Relaxed structures from a DFT study of the reaction GeH2(g) + H* → GeH3* (insertion in a surface bond) at a surface Si atom on H-covered Si(111)

They can include metastable forms, forms that only their symmetry keeps from distorting, and reference structures, such as a clean host or a free molecule. Many lattices were held, and may come from another functional. Learned potentials proposed many of the starting structures, and made any amorphous part.

A slab (1 Ge, 20 H and 72 Si atoms), relaxed in r2SCAN+rVV10 with the first 27 atoms held:
93
Lattice="11.5311 0 0 -5.7655 9.9862 0 0 0 27.5" pbc="T T F"
H 0 0 6
H 3.844 0 6
H 7.687 0 6
H -1.922 3.329 6
H 1.922 3.329 6
H 5.765 3.329 6
H -3.844 6.657 6
H 0 6.657 6
H 3.844 6.657 6
Si 0 0 7.49
Si 3.844 0 7.49
Si 7.687 0 7.49
Si -1.922 3.329 7.49
Si 1.922 3.329 7.49
Si 5.765 3.329 7.49
Si -3.844 6.657 7.49
Si 0 6.657 7.49
Si 3.844 6.657 7.49
Si 0 2.219 8.275
Si 3.844 2.219 8.275
Si 7.687 2.219 8.275
Si -1.922 5.548 8.275
Si 1.922 5.548 8.275
Si 5.766 5.548 8.275
Si -3.844 8.877 8.275
Si 0 8.877 8.275
Si 3.844 8.877 8.275
Si -0.001 2.218 10.621
Si 3.843 2.221 10.624
Si 7.688 2.219 10.622
Si -1.924 5.545 10.622
Si 1.922 5.547 10.624
Si 5.764 5.547 10.625
Si -3.847 8.878 10.621
Si 0.001 8.879 10.622
Si 3.844 8.877 10.621
Si 1.921 1.111 11.407
Si 5.767 1.112 11.409
Si 9.609 1.109 11.407
Si 0 4.435 11.406
Si 3.842 4.438 11.415
Si 7.686 4.435 11.409
Si -1.923 7.767 11.395
Si 1.925 7.767 11.406
Si 5.764 7.766 11.407
Si -1.926 7.768 13.74
Si 1.922 1.109 13.759
Si 5.766 1.113 13.761
Si 9.609 1.109 13.759
Si -0.001 4.433 13.757
Si 3.841 4.439 13.772
Si 7.684 4.435 13.762
Si 1.925 7.77 13.756
Si 5.765 7.766 13.758
Si 7.687 0.001 14.546
Si 9.608 3.327 14.547
Si -3.84 6.657 14.532
Si -0.003 6.658 14.513
Si -5.766 9.985 14.543
Si -1.92 9.982 14.531
Si 1.918 3.326 14.556
Si 5.762 3.33 14.563
Si 3.844 6.66 14.555
Si 7.685 0.002 16.896
Si 1.919 3.303 16.916
Si 5.759 3.33 16.921
Si 9.606 3.328 16.897
Si -3.839 6.656 16.877
Si -0.003 6.657 16.855
Si 3.863 6.671 16.915
Si -5.763 9.983 16.893
Si -1.92 9.98 16.876
Si 1.935 5.538 17.623
Si -1.915 5.55 17.643
Si -3.837 8.871 17.645
Si 0 8.867 17.642
Si -0.013 2.21 17.669
Si 3.848 2.197 17.676
Si 7.686 2.218 17.665
Si 5.784 5.552 17.676
Si 3.843 8.89 17.669
H -1.903 5.566 19.138
H 1.36 5.842 19.113
H -0.009 8.849 19.137
H -3.831 8.869 19.14
H 3.852 2.119 19.166
H -0.021 2.196 19.163
H 7.698 2.211 19.16
H 5.854 5.588 19.166
H 3.85 8.901 19.163
Ge 2.705 5.085 20.021
H 1.469 4.406 20.704
H 2.629 6.481 20.727

A slab (1 Ge, 20 H and 72 Si atoms), relaxed in r2SCAN+rVV10 with the first 27 atoms held:
93
Lattice="11.5311 0 0 -5.7655 9.9862 0 0 0 27.5" pbc="T T F"
H 0 0 6
H 3.844 0 6
H 7.687 0 6
H -1.922 3.329 6
H 1.922 3.329 6
H 5.765 3.329 6
H -3.844 6.657 6
H 0 6.657 6
H 3.844 6.657 6
Si 0 0 7.49
Si 3.844 0 7.49
Si 7.687 0 7.49
Si -1.922 3.329 7.49
Si 1.922 3.329 7.49
Si 5.765 3.329 7.49
Si -3.844 6.657 7.49
Si 0 6.657 7.49
Si 3.844 6.657 7.49
Si 0 2.219 8.275
Si 3.844 2.219 8.275
Si 7.687 2.219 8.275
Si -1.922 5.548 8.275
Si 1.922 5.548 8.275
Si 5.766 5.548 8.275
Si -3.844 8.877 8.275
Si 0 8.877 8.275
Si 3.844 8.877 8.275
Si 0 2.219 10.623
Si 3.844 2.219 10.622
Si 7.688 2.218 10.622
Si -1.922 5.547 10.622
Si 1.922 5.548 10.623
Si 5.766 5.548 10.622
Si -3.844 8.876 10.622
Si 0 8.877 10.622
Si 3.843 8.877 10.623
Si 1.923 1.109 11.405
Si 5.767 1.109 11.407
Si 9.61 1.109 11.408
Si 0 4.438 11.408
Si 3.845 4.438 11.407
Si 7.688 4.437 11.407
Si -1.921 7.767 11.405
Si 1.922 7.767 11.408
Si 5.766 7.767 11.405
Si 1.925 1.108 13.756
Si 5.768 1.108 13.76
Si 9.61 1.109 13.76
Si 0.001 4.437 13.76
Si 3.845 4.438 13.758
Si 7.69 4.436 13.759
Si -1.921 7.765 13.756
Si 1.923 7.766 13.76
Si 5.767 7.766 13.756
Si -1.919 3.328 14.547
Si 1.924 3.326 14.541
Si 5.767 3.328 14.545
Si -3.842 6.656 14.541
Si 0 6.657 14.544
Si 3.846 6.657 14.543
Si -5.763 9.985 14.541
Si -1.919 9.983 14.541
Si 1.924 9.984 14.547
Si -1.92 3.328 16.898
Si 1.924 3.329 16.891
Si 5.767 3.327 16.896
Si -3.842 6.656 16.891
Si 0.004 6.654 16.894
Si 3.845 6.656 16.893
Si -5.762 9.985 16.891
Si -1.92 9.984 16.891
Si 1.924 9.984 16.898
Si 0.004 2.217 17.655
Si 3.845 2.216 17.653
Si 7.689 2.218 17.657
Si -1.921 5.548 17.657
Si 1.925 5.545 17.662
Si 5.768 5.547 17.654
Si -3.841 8.875 17.652
Si 0.002 8.874 17.657
Si 3.849 8.876 17.655
H 3.847 2.206 19.148
H 5.771 5.551 19.15
H -3.841 8.874 19.148
H 0.007 2.212 19.151
H 7.689 2.219 19.153
H -1.933 5.552 19.152
H -0.004 8.875 19.152
H 3.858 8.881 19.15
Ge 1.911 5.541 20.038
H 2.99 4.61 20.591
H 0.553 5.067 20.555
H 2.164 6.95 20.575

A slab (1 Ge, 20 H and 72 Si atoms), relaxed in r2SCAN+rVV10 with the first 27 atoms held:
93
Lattice="11.5311 0 0 -5.7655 9.9862 0 0 0 27.5" pbc="T T F"
H 0 0 6
H 3.844 0 6
H 7.687 0 6
H -1.922 3.329 6
H 1.922 3.329 6
H 5.765 3.329 6
H -3.844 6.657 6
H 0 6.657 6
H 3.844 6.657 6
Si 0 0 7.49
Si 3.844 0 7.49
Si 7.687 0 7.49
Si -1.922 3.329 7.49
Si 1.922 3.329 7.49
Si 5.765 3.329 7.49
Si -3.844 6.657 7.49
Si 0 6.657 7.49
Si 3.844 6.657 7.49
Si 0 2.219 8.275
Si 3.844 2.219 8.275
Si 7.687 2.219 8.275
Si -1.922 5.548 8.275
Si 1.922 5.548 8.275
Si 5.766 5.548 8.275
Si -3.844 8.877 8.275
Si 0 8.877 8.275
Si 3.844 8.877 8.275
Si 0.001 2.218 10.622
Si 3.844 2.219 10.621
Si 7.689 2.22 10.624
Si -1.921 5.547 10.624
Si 1.923 5.545 10.623
Si 5.769 5.546 10.624
Si -3.843 8.877 10.622
Si -0.001 8.878 10.622
Si 3.845 8.878 10.622
Si 1.923 1.109 11.406
Si 5.766 1.111 11.407
Si 9.611 1.111 11.409
Si 0 4.435 11.409
Si 3.847 4.436 11.407
Si 7.691 4.437 11.415
Si -1.922 7.767 11.406
Si 1.922 7.767 11.399
Si 5.767 7.766 11.404
Si 1.922 7.768 13.746
Si 1.924 1.108 13.757
Si 5.766 1.112 13.76
Si 9.611 1.112 13.762
Si -0.001 4.431 13.762
Si 3.847 4.435 13.759
Si 7.694 4.435 13.771
Si -1.924 7.768 13.758
Si 5.765 7.765 13.754
Si 3.846 0 14.544
Si 1.925 3.327 14.545
Si -3.845 6.658 14.547
Si 0.001 6.655 14.526
Si 3.84 6.657 14.53
Si -5.763 9.983 14.538
Si 1.923 9.985 14.535
Si -1.917 3.327 14.572
Si 5.77 3.329 14.557
Si 3.849 0 16.895
Si 7.692 0.002 16.881
Si -1.911 3.319 16.94
Si 1.93 3.326 16.895
Si 5.775 3.331 16.913
Si 0.003 6.659 16.872
Si 3.838 6.659 16.876
Si 7.67 6.666 16.901
Si -5.764 9.984 16.886
Si 1.92 5.547 17.647
Si -1.932 5.558 17.635
Si 0.008 8.875 17.645
Si 3.844 8.874 17.644
Si 0.022 2.206 17.67
Si 3.851 2.218 17.661
Si 7.69 2.208 17.681
Si 5.749 5.554 17.664
Si -3.841 8.884 17.66
H 1.916 5.561 19.142
H 0.012 8.864 19.14
H 3.843 8.87 19.139
H 7.674 2.14 19.172
H 0.053 2.162 19.162
H 3.842 2.212 19.156
H 5.694 5.587 19.155
H -1.668 6.161 19.158
H -3.844 8.885 19.155
H 8.037 4.765 19.519
H -1.379 3.987 19.977
Ge -2.273 5.211 20.426

A slab (1 Ge, 20 H and 72 Si atoms), relaxed in r2SCAN+rVV10 with the first 27 atoms held:
93
Lattice="11.5311 0 0 -5.7655 9.9862 0 0 0 27.5" pbc="T T F"
H 0 0 6
H 3.844 0 6
H 7.687 0 6
H -1.922 3.329 6
H 1.922 3.329 6
H 5.765 3.329 6
H -3.844 6.657 6
H 0 6.657 6
H 3.844 6.657 6
Si 0 0 7.49
Si 3.844 0 7.49
Si 7.687 0 7.49
Si -1.922 3.329 7.49
Si 1.922 3.329 7.49
Si 5.765 3.329 7.49
Si -3.844 6.657 7.49
Si 0 6.657 7.49
Si 3.844 6.657 7.49
Si 0 2.219 8.275
Si 3.844 2.219 8.275
Si 7.687 2.219 8.275
Si -1.922 5.548 8.275
Si 1.922 5.548 8.275
Si 5.766 5.548 8.275
Si -3.844 8.877 8.275
Si 0 8.877 8.275
Si 3.844 8.877 8.275
Si -0.002 2.22 10.623
Si 3.847 2.22 10.623
Si 7.688 2.219 10.621
Si -1.923 5.548 10.621
Si 1.923 5.549 10.624
Si 5.767 5.549 10.621
Si -3.843 8.874 10.622
Si 0.002 8.876 10.624
Si 3.842 8.876 10.625
Si 1.923 1.109 11.395
Si 5.77 1.108 11.409
Si 9.608 1.108 11.409
Si -0.001 4.44 11.406
Si 3.847 4.441 11.406
Si 7.688 4.437 11.406
Si -1.92 7.766 11.407
Si 1.923 7.766 11.417
Si 5.765 7.766 11.408
Si 1.924 1.107 13.74
Si 5.773 1.107 13.761
Si 9.607 1.107 13.762
Si -0.004 4.44 13.757
Si 3.85 4.441 13.757
Si 7.689 4.437 13.758
Si -1.92 7.766 13.758
Si 1.923 7.764 13.775
Si 5.767 7.766 13.76
Si 0.006 0.002 14.532
Si 3.844 0.002 14.53
Si -1.922 3.326 14.546
Si 1.924 3.327 14.515
Si 5.769 3.327 14.546
Si -3.841 6.656 14.544
Si -0.002 6.655 14.557
Si 3.849 6.655 14.559
Si 1.924 9.982 14.564
Si 0.006 0.005 16.877
Si 3.843 0.004 16.874
Si 1.924 3.327 16.857
Si 5.77 3.326 16.897
Si 9.609 3.326 16.896
Si -3.841 6.661 16.894
Si -0.02 6.667 16.917
Si 3.868 6.666 16.92
Si 1.924 9.979 16.921
Si 0.01 2.223 17.643
Si 3.84 2.221 17.642
Si 1.924 5.564 17.632
Si -3.84 8.884 17.645
Si 7.69 2.217 17.666
Si -1.932 5.54 17.67
Si 5.782 5.539 17.671
Si -0.013 8.889 17.675
Si 3.862 8.89 17.677
H 0.029 2.225 19.138
H 3.821 2.221 19.137
H 1.919 4.922 19.125
H -3.839 8.89 19.14
H 7.691 2.231 19.161
H -1.946 5.538 19.164
H 5.797 5.538 19.165
H -0.081 8.933 19.165
H 3.929 8.933 19.167
Ge 1.917 6.472 20.029
H 0.728 5.724 20.727
H 3.103 5.727 20.731
